Relaxed structures from a DFT study of these cases:
- H2 adsorbed on a full inhibitor layer of methanesulfonic acid (bound by MeSO3H → CH3SO3* + ½ H2; 5.4 per nm²) on bare Cu(111)
- the reaction CH3O3S* + H2 → MeSO3H + H* at a full inhibitor layer of methanesulfonic acid (bound by MeSO3H → CH3SO3* + ½ H2; 5.4 per nm²) on bare Cu(111)

They can include metastable forms and reference structures, such as a clean host or a free molecule. Learned potentials proposed many of the starting structures, and made any amorphous part.

A slab (C7Cu108H22O21S7), relaxed in r2SCAN+rVV10 with the first 54 atoms held:
165
Lattice="13.0813 0 0 -6.5407 11.3288 0 0 0 27.5" pbc="T T F"
Cu 2.907 0 6
Cu 7.267 0 6
Cu 11.628 0 6
Cu 0.727 1.259 6
Cu 5.087 1.259 6
Cu 9.448 1.259 6
Cu -1.454 2.518 6
Cu 2.907 2.518 6
Cu 7.267 2.518 6
Cu 0.727 3.776 6
Cu 5.087 3.776 6
Cu 9.448 3.776 6
Cu -1.454 5.035 6
Cu 2.907 5.035 6
Cu 7.267 5.035 6
Cu -3.634 6.294 6
Cu 0.727 6.294 6
Cu 5.087 6.294 6
Cu -1.454 7.552 6
Cu 2.907 7.552 6
Cu 7.267 7.552 6
Cu -3.634 8.811 6
Cu 0.727 8.811 6
Cu 5.087 8.811 6
Cu -5.814 10.07 6
Cu -1.454 10.07 6
Cu 2.907 10.07 6
Cu 1.454 0 8.056
Cu 5.814 0 8.056
Cu 10.174 0 8.056
Cu -0.727 1.259 8.056
Cu 3.634 1.259 8.056
Cu 7.994 1.259 8.056
Cu 1.454 2.518 8.056
Cu 5.814 2.518 8.056
Cu 10.174 2.518 8.056
Cu -0.727 3.776 8.056
Cu 3.634 3.776 8.056
Cu 7.994 3.776 8.056
Cu -2.907 5.035 8.056
Cu 1.454 5.035 8.056
Cu 5.814 5.035 8.056
Cu -0.727 6.294 8.056
Cu 3.634 6.294 8.056
Cu 7.994 6.294 8.056
Cu -2.907 7.552 8.056
Cu 1.454 7.552 8.056
Cu 5.814 7.552 8.056
Cu -5.087 8.811 8.056
Cu -0.727 8.811 8.056
Cu 3.634 8.811 8.056
Cu -2.907 10.07 8.056
Cu 1.454 10.07 8.056
Cu 5.814 10.07 8.056
Cu 10.893 1.244 10.136
Cu 2.172 1.252 10.095
Cu 6.533 1.257 10.134
Cu 0.003 2.497 10.135
Cu 4.357 2.505 10.126
Cu 8.721 2.517 10.129
Cu 10.891 3.739 10.102
Cu 2.173 3.76 10.097
Cu 6.533 3.762 10.132
Cu -0.016 4.998 10.115
Cu 4.349 5.012 10.125
Cu 8.707 5.009 10.104
Cu -2.191 6.28 10.053
Cu 2.183 6.268 10.102
Cu 6.526 6.279 10.105
Cu 0.003 7.534 10.064
Cu 4.331 7.531 10.088
Cu 8.713 7.515 10.111
Cu -2.194 8.804 10.098
Cu 2.18 8.808 10.095
Cu 6.524 8.801 10.076
Cu -4.375 10.032 10.099
Cu -0.007 10.072 10.108
Cu 4.332 10.08 10.101
Cu -2.163 11.311 10.098
Cu 2.17 11.323 10.14
Cu 6.532 11.306 10.135
Cu 5.043 8.801 12.036
Cu -3.634 11.277 12.048
Cu -1.43 2.513 12.138
Cu 2.886 2.485 12.124
Cu -1.452 5.044 12.143
Cu 2.888 5.026 12.149
Cu 7.289 5.061 12.122
Cu -3.602 6.286 12.145
Cu 0.681 6.279 12.093
Cu 5.036 6.333 12.11
Cu -1.424 7.512 12.056
Cu 2.862 7.525 12.123
Cu 7.227 7.551 12.096
Cu -3.607 8.762 12.129
Cu 0.69 8.774 12.068
Cu 0.71 11.308 12.145
Cu 0.785 1.203 12.152
Cu 5.028 1.256 12.158
Cu 9.451 1.251 12.162
Cu 7.256 2.516 12.158
Cu 0.702 3.788 12.177
Cu 5.079 3.753 12.16
Cu 9.478 3.802 12.202
Cu -1.477 9.993 12.159
Cu 2.877 10.049 12.174
Cu 7.272 10.025 12.153
Cu 5.066 11.267 12.158
H -2.854 5.072 13.095
O 8.708 2.52 13.745
O 2.165 3.878 13.751
O 2.213 7.501 14.005
O 7.143 8.822 13.966
O 7.067 0.09 14.146
O 5.105 6.398 14.136
O -3.664 7.979 14.078
O 2.828 9.846 14.139
O 0.749 1.148 14.229
O 4.836 1.077 14.221
O -1.362 2.366 14.157
O 5.141 3.958 14.191
O 7.229 5.219 14.157
O -1.455 9.987 14.231
O 5.192 11.251 14.223
S 12.408 1.158 14.645
S 5.822 5.197 14.615
S -0.85 11.272 14.642
H -3.985 10.692 14.824
S -4.805 8.473 14.89
S 2.339 8.683 14.919
S 8.679 2.479 15.298
S 1.997 4.086 15.284
H 10.599 3.857 15.431
H 9.068 4.805 15.433
H 4.572 8.229 15.504
H 2.353 1.78 15.63
O 0.596 4.013 15.616
C -4.263 9.99 15.608
H 3.869 2.726 15.693
O 2.72 5.253 15.713
O 1.136 8.909 15.67
O 9.378 1.313 15.771
O 7.317 2.641 15.756
C 9.579 3.919 15.802
C 2.824 2.69 15.991
O 7.885 7.602 15.961
C 3.641 8.34 16.055
H -3.405 9.738 16.228
H -5.081 10.38 16.209
C 12.369 1.229 16.396
C 5.81 5.252 16.362
C -0.763 11.296 16.391
H 6.329 6.164 16.648
H 3.381 7.423 16.578
H 6.305 0.883 16.653
H 11.317 1.219 16.674
H -0.22 2.158 16.68
H 6.333 4.362 16.704
H 4.762 5.258 16.656
H 3.681 9.194 16.731
H -0.203 10.41 16.684
H -0.194 0.354 16.784
H -1.779 11.292 16.78
H 9.568 3.902 16.892
H 2.713 2.795 17.07
